Relaxed structures from a DFT study of interstitial Al in Re2Al (I4/mmm)

They can include metastable forms and reference structures, such as a clean host or a free molecule. Learned potentials proposed many of the starting structures, and made any amorphous part.

A periodic cell (32 Al and 64 Re atoms), relaxed in r2SCAN:
96
Lattice="0 -11.9363 0 -11.9363 0 0 -5.9681 -5.9681 -9.5668" pbc="T T T"
Re -16.412 -16.412 -7.947
Re -13.428 -16.412 -7.947
Re -10.444 -16.412 -7.947
Re -7.46 -16.412 -7.947
Re -16.412 -13.428 -7.947
Re -13.428 -13.428 -7.947
Re -10.444 -13.428 -7.947
Re -7.46 -13.428 -7.947
Re -16.412 -10.444 -7.947
Re -13.428 -10.444 -7.947
Re -10.444 -10.444 -7.947
Re -7.46 -10.444 -7.947
Re -16.412 -7.46 -7.947
Re -13.428 -7.46 -7.947
Re -10.444 -7.46 -7.947
Re -7.46 -7.46 -7.947
Re -14.92 -14.92 -6.403
Re -11.936 -14.92 -6.403
Re -8.952 -14.92 -6.403
Re -5.968 -14.92 -6.403
Re -14.92 -11.936 -6.403
Re -11.936 -11.936 -6.403
Re -8.952 -11.936 -6.403
Re -5.968 -11.936 -6.403
Re -14.92 -8.952 -6.403
Re -11.936 -8.952 -6.403
Re -8.952 -8.952 -6.403
Re -5.968 -8.952 -6.403
Re -14.92 -5.968 -6.403
Re -11.936 -5.968 -6.403
Re -8.952 -5.968 -6.403
Re -5.968 -5.968 -6.403
Al -13.428 -13.428 -4.783
Al -10.444 -13.428 -4.783
Al -7.46 -13.428 -4.783
Al -4.476 -13.428 -4.783
Al -13.428 -10.444 -4.783
Al -10.444 -10.444 -4.783
Al -7.46 -10.444 -4.783
Al -4.476 -10.444 -4.783
Al -13.428 -7.46 -4.783
Al -10.444 -7.46 -4.783
Al -7.46 -7.46 -4.783
Al -4.476 -7.46 -4.783
Al -13.428 -4.476 -4.783
Al -10.444 -4.476 -4.783
Al -7.46 -4.476 -4.783
Al -4.476 -4.476 -4.783
Re -11.936 -11.936 -3.164
Re -8.952 -11.936 -3.164
Re -5.968 -11.936 -3.164
Re -2.984 -11.936 -3.164
Re -11.936 -8.952 -3.164
Re -8.952 -8.952 -3.164
Re -5.968 -8.952 -3.164
Re -2.984 -8.952 -3.164
Re -11.936 -5.968 -3.164
Re -8.952 -5.968 -3.164
Re -5.968 -5.968 -3.164
Re -2.984 -5.968 -3.164
Re -11.936 -2.984 -3.164
Re -8.952 -2.984 -3.164
Re -5.968 -2.984 -3.164
Re -2.984 -2.984 -3.164
Re -10.444 -10.444 -1.62
Re -7.46 -10.444 -1.62
Re -4.476 -10.444 -1.62
Re -1.492 -10.444 -1.62
Re -10.444 -7.46 -1.62
Re -7.46 -7.46 -1.62
Re -4.476 -7.46 -1.62
Re -1.492 -7.46 -1.62
Re -10.444 -4.476 -1.62
Re -7.46 -4.476 -1.62
Re -4.476 -4.476 -1.62
Re -1.492 -4.476 -1.62
Re -10.444 -1.492 -1.62
Re -7.46 -1.492 -1.62
Re -4.476 -1.492 -1.62
Re -1.492 -1.492 -1.62
Al -8.952 -8.952 0
Al -5.968 -8.952 0
Al -2.984 -8.952 0
Al 0 -8.952 0
Al -8.952 -5.968 0
Al -5.968 -5.968 0
Al -2.984 -5.968 0
Al 0 -5.968 0
Al -8.952 -2.984 0
Al -5.968 -2.984 0
Al -2.984 -2.984 0
Al 0 -2.984 0
Al -8.952 0 0
Al -5.968 0 0
Al -2.984 0 0
Al 0 0 0

A periodic cell (33 Al and 64 Re atoms), relaxed in r2SCAN:
97
Lattice="0 -11.9363 0 -11.9363 0 0 -5.9681 -5.9681 -9.5668" pbc="T T T"
Al -14.948 -8.925 -9.565
Al -11.944 -14.957 -9.535
Al -14.97 -11.951 -9.547
Al -11.906 -11.967 -9.511
Al -8.916 -11.929 -9.535
Al -11.922 -8.904 -9.547
Re -16.361 -16.361 -8.051
Re -7.54 -16.333 -8.08
Re -16.38 -7.493 -8.05
Re -7.512 -7.513 -8.051
Re -16.416 -13.419 -7.958
Re -16.432 -10.459 -7.972
Re -13.391 -10.482 -8.006
Re -10.454 -7.458 -7.958
Re -13.414 -7.442 -7.972
Re -13.439 -16.432 -7.925
Re -10.464 -16.41 -7.945
Re -13.425 -13.445 -7.943
Re -10.435 -13.438 -7.913
Re -7.463 -13.409 -7.944
Re -10.428 -10.448 -7.943
Re -7.441 -10.434 -7.925
Re -6.042 -5.895 -6.869
Re -5.981 -14.925 -6.451
Re -14.833 -9.04 -6.539
Re -8.948 -5.956 -6.452
Re -14.928 -14.919 -6.412
Re -11.942 -14.932 -6.385
Re -8.937 -14.937 -6.394
Re -14.909 -11.944 -6.42
Re -11.932 -11.941 -6.401
Re -8.942 -11.931 -6.385
Re -5.958 -11.93 -6.392
Re -11.93 -8.964 -6.42
Re -8.954 -8.945 -6.412
Re -5.929 -8.871 -6.379
Re -15.002 -6.008 -6.379
Re -11.944 -5.979 -6.393
Al -13.431 -13.427 -4.785
Al -10.436 -13.437 -4.785
Al -7.444 -13.444 -4.785
Al -4.484 -13.427 -4.785
Al -13.398 -10.475 -4.785
Al -4.464 -10.512 -4.785
Al -10.446 -10.442 -4.785
Al -7.434 -10.415 -4.785
Al -3.945 -7.991 -4.786
Al -13.36 -7.473 -4.785
Al -10.446 -7.453 -4.785
Al -7.651 -7.48 -4.786
Al -5.463 -6.475 -4.785
Al -7.372 -4.565 -4.785
Al -13.458 -4.504 -4.785
Al -10.429 -4.493 -4.785
Al -4.457 -4.287 -4.786
Re -11.932 -11.941 -3.17
Re -8.942 -11.931 -3.186
Re -5.958 -11.929 -3.178
Re -2.973 -11.944 -3.151
Re -11.93 -8.964 -3.151
Re -8.954 -8.945 -3.159
Re -5.929 -8.871 -3.192
Re -11.944 -5.979 -3.178
Re -3.066 -6.008 -3.192
Re -11.942 -2.995 -3.186
Re -8.937 -3 -3.177
Re -2.992 -2.983 -3.159
Re -8.948 -5.956 -3.119
Re -5.981 -2.989 -3.119
Re -2.897 -9.04 -3.032
Re -6.042 -5.895 -2.701
Re -10.435 -1.502 -1.658
Re -4.495 -10.459 -1.599
Re -1.455 -10.482 -1.565
Re -10.428 -10.448 -1.628
Re -7.441 -10.434 -1.646
Re -10.454 -7.458 -1.612
Re -1.478 -7.442 -1.598
Re -10.465 -4.473 -1.626
Re -1.503 -4.496 -1.646
Re -7.463 -1.472 -1.626
Re -4.479 -1.483 -1.613
Re -1.489 -1.509 -1.628
Re -7.512 -7.513 -1.52
Re -4.444 -7.493 -1.52
Re -7.54 -4.397 -1.49
Re -4.424 -4.425 -1.52
Al -11.906 -11.967 -0.059
Al -8.916 -11.929 -0.035
Al -5.978 -11.927 -0.002
Al -8.943 -8.962 -0.002
Al -11.922 -8.904 -0.023
Al -3.012 -8.925 -0.005
Al -0.01 -5.959 -0.002
Al -11.944 -3.02 -0.035
Al -2.975 -2.993 -0.002
Al -3.033 -0.015 -0.024

A periodic cell (33 Al and 64 Re atoms), relaxed in r2SCAN:
97
Lattice="0 -11.9363 0 -11.9363 0 0 -5.9681 -5.9681 -9.5668" pbc="T T T"
Al -17.837 -17.791 -9.554
Al -9.017 -17.791 -9.554
Al -17.884 -11.981 -9.562
Al -14.905 -11.958 -9.559
Al -11.95 -11.958 -9.559
Al -8.971 -11.981 -9.562
Al -17.613 -9.193 -9.507
Al -9.242 -9.193 -9.507
Re -13.427 -16.418 -7.97
Re -16.416 -13.45 -7.95
Re -13.428 -13.448 -7.955
Re -10.439 -13.45 -7.95
Re -7.459 -13.448 -7.962
Re -7.459 -10.459 -7.977
Re -13.427 -7.447 -7.972
Re -16.406 -16.406 -7.946
Re -10.449 -16.406 -7.946
Re -7.459 -16.406 -7.923
Re -16.37 -10.485 -7.901
Re -10.485 -10.485 -7.901
Re -13.427 -10.437 -7.94
Re -16.403 -7.45 -7.948
Re -10.451 -7.45 -7.948
Re -7.459 -7.405 -7.728
Re -14.92 -14.944 -6.405
Re -11.935 -14.944 -6.405
Re -8.949 -14.925 -6.39
Re -5.97 -14.925 -6.39
Re -14.921 -11.951 -6.42
Re -11.934 -11.951 -6.42
Re -8.931 -11.956 -6.409
Re -5.988 -11.956 -6.409
Re -8.958 -8.959 -6.395
Re -5.961 -8.959 -6.395
Re -14.908 -8.918 -6.411
Re -11.947 -8.918 -6.411
Re -14.91 -5.963 -6.399
Re -11.945 -5.963 -6.399
Re -8.99 -5.933 -6.354
Re -5.929 -5.933 -6.354
Al -13.427 -13.467 -4.912
Al -10.36 -10.347 -4.867
Al -4.559 -10.346 -4.868
Al -10.409 -13.497 -4.808
Al -4.51 -13.497 -4.808
Al -7.459 -13.443 -4.772
Al -7.459 -10.452 -4.783
Al -13.427 -10.373 -4.835
Al -10.456 -7.454 -4.776
Al -7.459 -7.462 -4.783
Al -4.463 -7.454 -4.776
Al -13.427 -7.444 -4.773
Al -13.427 -4.472 -4.77
Al -10.47 -4.458 -4.751
Al -7.459 -4.46 -4.767
Al -4.448 -4.458 -4.751
Re -11.705 -11.765 -3.467
Re -3.214 -11.765 -3.467
Re -8.937 -11.943 -3.176
Re -5.982 -11.943 -3.176
Re -11.93 -8.943 -3.182
Re -8.938 -8.94 -3.158
Re -5.981 -8.94 -3.158
Re -2.989 -8.943 -3.182
Re -8.944 -5.975 -3.18
Re -5.974 -5.975 -3.18
Re -11.943 -5.97 -3.149
Re -2.975 -5.97 -3.149
Re -11.956 -2.984 -3.116
Re -8.953 -2.988 -3.144
Re -5.966 -2.988 -3.144
Re -2.963 -2.984 -3.117
Al -13.428 -12.943 -2.553
Re -1.491 -10.503 -1.68
Re -10.431 -10.438 -1.633
Re -7.459 -10.445 -1.625
Re -4.488 -10.438 -1.633
Re -10.438 -7.466 -1.622
Re -7.459 -7.455 -1.616
Re -4.481 -7.466 -1.622
Re -1.491 -7.479 -1.619
Re -10.402 -4.523 -1.629
Re -7.459 -4.489 -1.616
Re -4.516 -4.523 -1.629
Re -1.491 -4.521 -1.563
Re -10.465 -1.486 -1.626
Re -7.459 -1.488 -1.622
Re -4.453 -1.486 -1.626
Re -1.491 -1.829 -0.52
Al -8.959 -11.929 -0.015
Al -5.96 -11.929 -0.015
Al -11.944 -8.981 -0.022
Al -8.954 -8.962 -0.012
Al -5.964 -8.962 -0.012
Al -2.975 -8.981 -0.022
Al -8.933 -2.979 -0.01
Al -5.986 -2.979 -0.01

A periodic cell (33 Al and 64 Re atoms), relaxed in r2SCAN:
97
Lattice="0 -11.9363 0 -11.9363 0 0 -5.9681 -5.9681 -9.5668" pbc="T T T"
Al -8.964 -14.905 -9.56
Al -11.95 -11.95 -9.551
Al -8.971 -11.975 -9.555
Al -14.905 -8.964 -9.56
Al -11.975 -8.971 -9.555
Al -9.013 -17.791 -9.537
Al -17.791 -9.013 -9.537
Al -5.92 -5.92 -9.465
Al -9.189 -9.189 -9.412
Re -13.435 -16.416 -7.964
Re -10.464 -16.407 -7.955
Re -7.448 -16.397 -7.961
Re -13.459 -13.459 -7.983
Re -16.416 -13.435 -7.964
Re -16.407 -10.464 -7.955
Re -7.448 -10.487 -7.958
Re -16.397 -7.448 -7.961
Re -10.488 -7.448 -7.958
Re -7.45 -7.45 -7.961
Re -16.401 -16.401 -7.946
Re -10.439 -13.449 -7.942
Re -7.455 -13.43 -7.945
Re -10.492 -10.492 -7.88
Re -13.45 -10.439 -7.942
Re -13.43 -7.455 -7.945
Re -11.99 -11.99 -6.479
Re -8.892 -8.892 -6.481
Re -14.926 -14.926 -6.409
Re -11.958 -14.937 -6.404
Re -8.935 -14.945 -6.415
Re -5.96 -14.921 -6.394
Re -14.937 -11.958 -6.404
Re -8.928 -11.947 -6.371
Re -5.959 -11.946 -6.393
Re -5.957 -8.955 -6.425
Re -14.945 -8.935 -6.415
Re -11.947 -8.928 -6.371
Re -14.921 -5.96 -6.394
Re -11.946 -5.959 -6.393
Re -8.955 -5.957 -6.425
Re -5.96 -5.959 -6.403
Al -10.132 -10.132 -4.894
Al -10.348 -13.614 -4.826
Al -13.491 -13.491 -4.789
Al -7.432 -13.45 -4.781
Al -4.461 -13.445 -4.767
Al -4.477 -10.458 -4.775
Al -7.404 -10.42 -4.794
Al -13.614 -10.348 -4.825
Al -13.45 -7.432 -4.781
Al -10.42 -7.403 -4.794
Al -7.439 -7.439 -4.8
Al -4.487 -7.449 -4.793
Al -13.445 -4.461 -4.767
Al -10.458 -4.477 -4.775
Al -7.449 -4.487 -4.793
Al -4.47 -4.47 -4.772
Re -11.639 -11.639 -4.042
Re -8.906 -11.909 -3.227
Re -5.953 -11.945 -3.159
Re -11.909 -8.906 -3.227
Re -5.963 -8.942 -3.167
Re -3.013 -8.926 -3.186
Re -11.945 -5.953 -3.159
Re -8.942 -5.963 -3.167
Re -5.98 -5.98 -3.171
Re -2.993 -5.973 -3.162
Re -8.926 -3.013 -3.186
Re -5.973 -2.993 -3.162
Re -3.01 -3.01 -3.151
Re -2.962 -11.964 -3.108
Re -8.904 -8.904 -3.146
Re -11.964 -2.962 -3.108
Al -12.465 -12.465 -2.211
Re -10.472 -10.472 -1.677
Re -7.458 -10.447 -1.633
Re -4.477 -10.431 -1.624
Re -1.486 -10.346 -1.619
Re -10.447 -7.458 -1.634
Re -7.452 -7.452 -1.599
Re -4.484 -7.463 -1.613
Re -1.491 -7.463 -1.631
Re -10.431 -4.476 -1.625
Re -7.463 -4.484 -1.613
Re -4.516 -4.516 -1.625
Re -1.519 -4.51 -1.578
Re -10.347 -1.486 -1.619
Re -7.464 -1.491 -1.631
Re -4.511 -1.519 -1.578
Re -1.84 -1.84 -1.086
Al -8.946 -11.907 0
Al -5.989 -11.928 -0.016
Al -8.98 -8.98 -0.04
Al -5.973 -8.957 -0.005
Al -11.907 -8.946 0
Al -11.928 -5.989 -0.016
Al -8.957 -5.972 -0.005

A periodic cell (33 Al and 64 Re atoms), relaxed in r2SCAN:
97
Lattice="0 -11.9363 0 -11.9363 0 0 -5.9681 -5.9681 -9.5668" pbc="T T T"
Al -17.889 -11.906 -9.565
Al -17.868 -14.933 -9.547
Al -11.984 -14.911 -9.535
Al -8.994 -14.948 -9.511
Al -8.979 -11.885 -9.547
Al -8.957 -6.002 -9.535
Re -16.457 -10.474 -8.05
Re -13.389 -10.494 -8.05
Re -16.476 -7.406 -8.05
Re -13.361 -7.379 -8.08
Re -16.422 -16.401 -7.958
Re -7.51 -13.464 -8.005
Re -16.405 -13.44 -7.972
Re -10.447 -10.439 -7.958
Re -7.486 -10.423 -7.972
Re -13.437 -16.39 -7.944
Re -10.466 -16.42 -7.913
Re -7.476 -16.427 -7.942
Re -13.46 -13.416 -7.924
Re -10.473 -13.43 -7.942
Re -10.436 -7.455 -7.944
Re -7.462 -7.478 -7.924
Re -14.859 -8.877 -6.868
Re -6.068 -12.022 -6.539
Re -11.953 -8.938 -6.451
Re -14.92 -5.971 -6.451
Re -14.942 -14.911 -6.392
Re -11.959 -14.912 -6.385
Re -8.969 -14.923 -6.4
Re -5.992 -14.925 -6.42
Re -14.972 -11.853 -6.379
Re -11.947 -11.927 -6.411
Re -8.971 -11.946 -6.42
Re -8.957 -8.96 -6.392
Re -5.899 -8.99 -6.379
Re -11.964 -5.982 -6.393
Re -8.959 -5.977 -6.385
Re -5.973 -5.964 -6.411
Al -7.502 -13.457 -4.785
Al -4.501 -13.495 -4.785
Al -13.467 -13.396 -4.785
Al -10.454 -13.424 -4.785
Al -5.019 -10.974 -4.785
Al -13.251 -10.461 -4.785
Al -7.54 -10.455 -4.785
Al -10.455 -10.434 -4.785
Al -3.503 -9.456 -4.785
Al -13.529 -7.547 -4.785
Al -10.472 -7.474 -4.785
Al -7.442 -7.485 -4.785
Al -4.507 -7.268 -4.785
Al -13.456 -4.49 -4.785
Al -10.465 -4.482 -4.785
Al -7.47 -4.472 -4.785
Al -4.48 -4.473 -4.785
Re -11.947 -11.927 -3.159
Re -8.971 -11.946 -3.15
Re -3.036 -11.853 -3.191
Re -8.957 -8.96 -3.178
Re -5.899 -8.99 -3.191
Re -11.964 -5.982 -3.176
Re -8.958 -5.977 -3.185
Re -5.973 -5.964 -3.159
Re -11.959 -2.976 -3.185
Re -8.969 -2.986 -3.169
Re -5.992 -2.989 -3.15
Re -3.006 -2.975 -3.178
Re -11.953 -8.938 -3.119
Re -2.984 -5.971 -3.119
Re -6.068 -12.022 -3.031
Re -2.923 -8.877 -2.701
Re -10.466 -4.484 -1.657
Re -10.447 -10.439 -1.612
Re -7.487 -10.423 -1.598
Re -10.436 -7.455 -1.626
Re -7.462 -7.478 -1.645
Re -7.476 -4.491 -1.627
Re -4.485 -4.465 -1.612
Re -1.501 -4.454 -1.626
Re -10.473 -1.493 -1.627
Re -7.51 -1.528 -1.564
Re -4.469 -1.504 -1.598
Re -1.524 -1.48 -1.645
Re -4.52 -10.474 -1.52
Re -1.452 -10.494 -1.519
Re -4.54 -7.406 -1.519
Re -1.425 -7.378 -1.49
Al -8.994 -3.012 -0.059
Al -8.979 -11.885 -0.023
Al -5.952 -11.906 -0.005
Al -8.955 -8.941 -0.002
Al -8.957 -6.002 -0.035
Al -5.989 -5.975 -0.001
Al -5.931 -2.996 -0.023
Al -2.986 -2.972 -0.001
Al -0.048 -2.974 -0.035
Al -0.021 -0.007 -0.002

A periodic cell (33 Al and 64 Re atoms), relaxed in r2SCAN:
97
Lattice="0 -11.9363 0 -11.9363 0 0 -5.9681 -5.9681 -9.5668" pbc="T T T"
Al -14.928 -14.957 -9.554
Al -11.904 -14.957 -9.554
Al -8.926 -14.934 -9.557
Al -5.97 -14.934 -9.557
Al -14.974 -8.83 -9.562
Al -11.858 -8.831 -9.562
Al -8.921 -11.923 -9.539
Al -5.974 -11.923 -9.539
Al -8.947 -8.937 -9.535
Al -5.948 -8.937 -9.535
Al -14.899 -5.989 -9.527
Al -11.932 -5.989 -9.527
Al -8.943 -5.97 -9.538
Al -5.952 -5.97 -9.537
Re -13.417 -10.773 -9.03
Re -13.416 -13.465 -7.986
Re -16.406 -16.41 -7.928
Re -13.416 -16.423 -7.93
Re -10.426 -16.41 -7.928
Re -7.448 -16.399 -7.934
Re -16.441 -13.467 -7.92
Re -10.391 -13.466 -7.92
Re -7.448 -13.433 -7.933
Re -16.378 -10.43 -7.923
Re -10.454 -10.43 -7.923
Re -7.448 -10.432 -7.928
Re -13.416 -7.511 -7.87
Re -7.448 -7.452 -7.924
Re -16.413 -7.446 -7.916
Re -10.419 -7.446 -7.916
Al -13.415 -9.952 -6.996
Re -14.9 -14.914 -6.4
Re -11.932 -14.914 -6.4
Re -8.933 -14.919 -6.369
Re -5.963 -14.919 -6.369
Re -14.888 -11.928 -6.432
Re -11.944 -11.928 -6.433
Re -8.941 -11.932 -6.405
Re -5.954 -11.932 -6.405
Re -8.925 -8.951 -6.373
Re -5.97 -8.951 -6.373
Re -14.914 -5.951 -6.367
Re -11.918 -5.951 -6.368
Re -8.926 -5.948 -6.391
Re -5.97 -5.948 -6.391
Re -15.138 -8.773 -6.082
Re -11.693 -8.773 -6.082
Al -13.416 -13.416 -4.779
Al -10.459 -13.402 -4.799
Al -7.448 -13.404 -4.783
Al -4.437 -13.402 -4.799
Al -7.448 -10.451 -4.777
Al -7.448 -7.46 -4.766
Al -13.416 -4.452 -4.777
Al -10.444 -4.462 -4.773
Al -7.448 -4.469 -4.766
Al -4.451 -4.462 -4.773
Al -10.398 -10.505 -4.742
Al -4.498 -10.505 -4.742
Al -13.416 -7.381 -4.714
Al -10.348 -7.354 -4.682
Al -4.547 -7.354 -4.682
Al -13.416 -10.475 -4.638
Re -8.937 -11.932 -3.159
Re -5.958 -11.932 -3.159
Re -8.946 -5.967 -3.154
Re -5.949 -5.967 -3.154
Re -11.933 -2.971 -3.151
Re -2.962 -2.971 -3.151
Re -8.978 -2.941 -3.195
Re -5.917 -2.941 -3.195
Re -11.923 -11.951 -3.144
Re -2.972 -11.951 -3.145
Re -11.922 -8.959 -3.13
Re -8.919 -8.963 -3.14
Re -5.976 -8.963 -3.14
Re -2.973 -8.958 -3.13
Re -11.935 -5.926 -3.138
Re -2.96 -5.926 -3.138
Re -7.447 -4.413 -1.821
Re -10.427 -10.457 -1.599
Re -7.448 -10.455 -1.588
Re -4.468 -10.457 -1.599
Re -1.479 -10.456 -1.594
Re -10.473 -7.493 -1.648
Re -7.448 -7.467 -1.573
Re -4.422 -7.493 -1.648
Re -1.479 -7.445 -1.609
Re -10.44 -4.457 -1.601
Re -4.456 -4.457 -1.601
Re -1.479 -4.455 -1.578
Re -10.437 -1.478 -1.603
Re -7.448 -1.477 -1.627
Re -4.458 -1.478 -1.603
Re -1.479 -1.489 -1.58
Al -9.23 -6.201 -0.042
Al -5.665 -6.2 -0.042

A periodic cell (33 Al and 64 Re atoms), relaxed in r2SCAN:
97
Lattice="0 -11.9363 0 -11.9363 0 0 -5.9681 -5.9681 -9.5668" pbc="T T T"
Al -11.975 -17.889 -9.566
Al -17.785 -17.843 -9.558
Al -11.952 -14.911 -9.563
Al -11.952 -11.955 -9.563
Al -17.785 -9.023 -9.558
Al -11.975 -8.977 -9.566
Al -9.187 -17.618 -9.511
Al -9.187 -9.248 -9.511
Re -16.4 -16.412 -7.95
Re -13.444 -16.422 -7.955
Re -7.443 -16.409 -7.952
Re -16.412 -13.433 -7.974
Re -13.442 -13.433 -7.959
Re -7.441 -13.433 -7.976
Re -16.4 -10.454 -7.95
Re -7.443 -10.457 -7.952
Re -13.444 -10.444 -7.954
Re -13.441 -7.465 -7.966
Re -10.453 -7.465 -7.981
Re -10.479 -16.375 -7.905
Re -10.431 -13.433 -7.944
Re -10.479 -10.491 -7.905
Re -16.4 -7.465 -7.926
Re -7.399 -7.465 -7.733
Re -14.938 -14.926 -6.409
Re -11.945 -14.927 -6.424
Re -8.912 -14.914 -6.415
Re -5.957 -14.916 -6.403
Re -8.912 -11.952 -6.415
Re -5.957 -11.95 -6.403
Re -14.938 -11.941 -6.409
Re -11.945 -11.939 -6.424
Re -14.918 -8.954 -6.394
Re -8.953 -8.963 -6.399
Re -5.927 -8.995 -6.358
Re -11.95 -8.936 -6.413
Re -14.918 -5.975 -6.394
Re -11.95 -5.993 -6.413
Re -8.953 -5.966 -6.399
Re -5.927 -5.934 -6.358
Al -13.461 -13.433 -4.916
Al -10.34 -10.365 -4.872
Al -10.34 -4.564 -4.872
Al -10.367 -13.433 -4.84
Al -7.438 -13.433 -4.777
Al -4.465 -13.433 -4.774
Al -7.448 -10.461 -4.78
Al -4.452 -10.476 -4.755
Al -13.492 -10.415 -4.812
Al -13.437 -7.465 -4.776
Al -10.446 -7.465 -4.787
Al -7.455 -7.465 -4.787
Al -4.454 -7.465 -4.771
Al -13.491 -4.515 -4.812
Al -7.448 -4.468 -4.78
Al -4.452 -4.454 -4.755
Re -11.759 -11.71 -3.472
Re -11.759 -3.219 -3.471
Re -8.937 -11.935 -3.186
Re -5.964 -11.949 -3.153
Re -11.937 -8.943 -3.18
Re -8.934 -8.943 -3.162
Re -5.968 -8.95 -3.184
Re -11.937 -5.987 -3.18
Re -8.934 -5.987 -3.162
Re -5.968 -5.98 -3.184
Re -8.937 -2.994 -3.186
Re -5.964 -2.981 -3.153
Re -2.978 -11.961 -3.121
Re -2.982 -8.958 -3.148
Re -2.981 -5.971 -3.148
Re -2.978 -2.969 -3.121
Al -12.937 -13.433 -2.557
Re -10.497 -1.497 -1.684
Re -1.48 -10.471 -1.63
Re -10.432 -10.436 -1.637
Re -7.46 -10.443 -1.626
Re -4.516 -10.408 -1.633
Re -10.439 -7.465 -1.629
Re -7.449 -7.465 -1.62
Re -4.483 -7.465 -1.62
Re -1.482 -7.465 -1.626
Re -10.432 -4.493 -1.637
Re -7.46 -4.487 -1.626
Re -4.516 -4.522 -1.633
Re -1.48 -4.459 -1.63
Re -7.473 -1.497 -1.623
Re -4.515 -1.497 -1.567
Re -1.824 -1.497 -0.524
Al -8.975 -11.949 -0.026
Al -11.923 -8.964 -0.019
Al -8.956 -8.96 -0.016
Al -2.973 -8.938 -0.014
Al -11.923 -5.965 -0.019
Al -8.956 -5.97 -0.016
Al -2.973 -5.991 -0.014
Al -8.975 -2.98 -0.026

A periodic cell (33 Al and 64 Re atoms), relaxed in r2SCAN:
97
Lattice="0 -11.9363 0 -11.9363 0 0 -5.9681 -5.9681 -9.5668" pbc="T T T"
Al -17.882 -6.001 -9.565
Al -17.861 -14.911 -9.547
Al -11.978 -14.933 -9.535
Al -8.988 -14.895 -9.511
Al -8.95 -11.905 -9.535
Al -8.972 -6.022 -9.547
Re -16.47 -10.501 -8.051
Re -13.354 -10.528 -8.08
Re -16.45 -7.433 -8.05
Re -13.382 -7.413 -8.051
Re -16.399 -16.403 -7.972
Re -7.503 -16.38 -8.006
Re -16.415 -13.442 -7.958
Re -10.441 -7.468 -7.958
Re -7.48 -7.484 -7.972
Re -13.454 -16.427 -7.925
Re -10.467 -16.414 -7.943
Re -13.431 -13.453 -7.944
Re -10.46 -13.423 -7.913
Re -7.469 -13.416 -7.942
Re -10.43 -10.452 -7.945
Re -7.456 -10.429 -7.925
Re -14.853 -9.03 -6.869
Re -14.914 -11.936 -6.451
Re -11.947 -8.969 -6.452
Re -6.061 -5.885 -6.539
Re -14.936 -14.932 -6.392
Re -11.953 -14.931 -6.385
Re -8.963 -14.921 -6.401
Re -5.986 -14.918 -6.42
Re -11.958 -11.925 -6.394
Re -8.952 -11.93 -6.385
Re -5.966 -11.943 -6.411
Re -8.951 -8.947 -6.393
Re -5.893 -8.917 -6.379
Re -14.966 -6.055 -6.379
Re -11.94 -5.98 -6.412
Re -8.965 -5.961 -6.42
Al -13.45 -13.417 -4.785
Al -10.458 -13.425 -4.785
Al -7.464 -13.435 -4.785
Al -4.474 -13.434 -4.785
Al -4.5 -10.637 -4.785
Al -13.523 -10.36 -4.785
Al -10.466 -10.433 -4.785
Al -7.436 -10.422 -4.785
Al -3.494 -8.449 -4.785
Al -10.449 -7.473 -4.785
Al -7.535 -7.452 -4.785
Al -13.243 -7.446 -4.785
Al -5.014 -6.935 -4.785
Al -13.461 -4.511 -4.785
Al -10.448 -4.483 -4.785
Al -7.497 -4.45 -4.785
Al -4.494 -4.413 -4.785
Re -11.958 -11.925 -3.177
Re -8.952 -11.93 -3.186
Re -5.966 -11.943 -3.159
Re -8.951 -8.947 -3.178
Re -5.893 -8.917 -3.191
Re -3.029 -6.055 -3.192
Re -11.94 -5.98 -3.159
Re -8.965 -5.961 -3.15
Re -11.953 -2.994 -3.186
Re -8.963 -2.984 -3.17
Re -5.986 -2.982 -3.151
Re -3 -2.996 -3.178
Re -2.978 -11.936 -3.119
Re -11.947 -8.969 -3.119
Re -6.061 -5.885 -3.032
Re -2.917 -9.03 -2.702
Re -10.46 -1.487 -1.657
Re -10.43 -10.452 -1.626
Re -7.456 -10.429 -1.646
Re -10.441 -7.468 -1.612
Re -7.48 -7.484 -1.598
Re -10.467 -4.477 -1.628
Re -4.463 -4.467 -1.599
Re -1.517 -4.491 -1.646
Re -7.503 -4.443 -1.565
Re -7.469 -1.48 -1.628
Re -4.479 -1.506 -1.613
Re -1.495 -1.517 -1.626
Re -4.534 -10.501 -1.52
Re -1.418 -10.528 -1.49
Re -4.514 -7.433 -1.52
Re -1.446 -7.413 -1.52
Al -8.988 -2.959 -0.059
Al -8.95 -11.905 -0.035
Al -5.983 -11.932 -0.002
Al -8.948 -8.967 -0.002
Al -8.972 -6.022 -0.023
Al -5.946 -6.001 -0.005
Al -0.015 -5.964 -0.002
Al -5.925 -2.974 -0.024
Al -2.98 -2.998 -0.002
Al -0.042 -2.996 -0.035
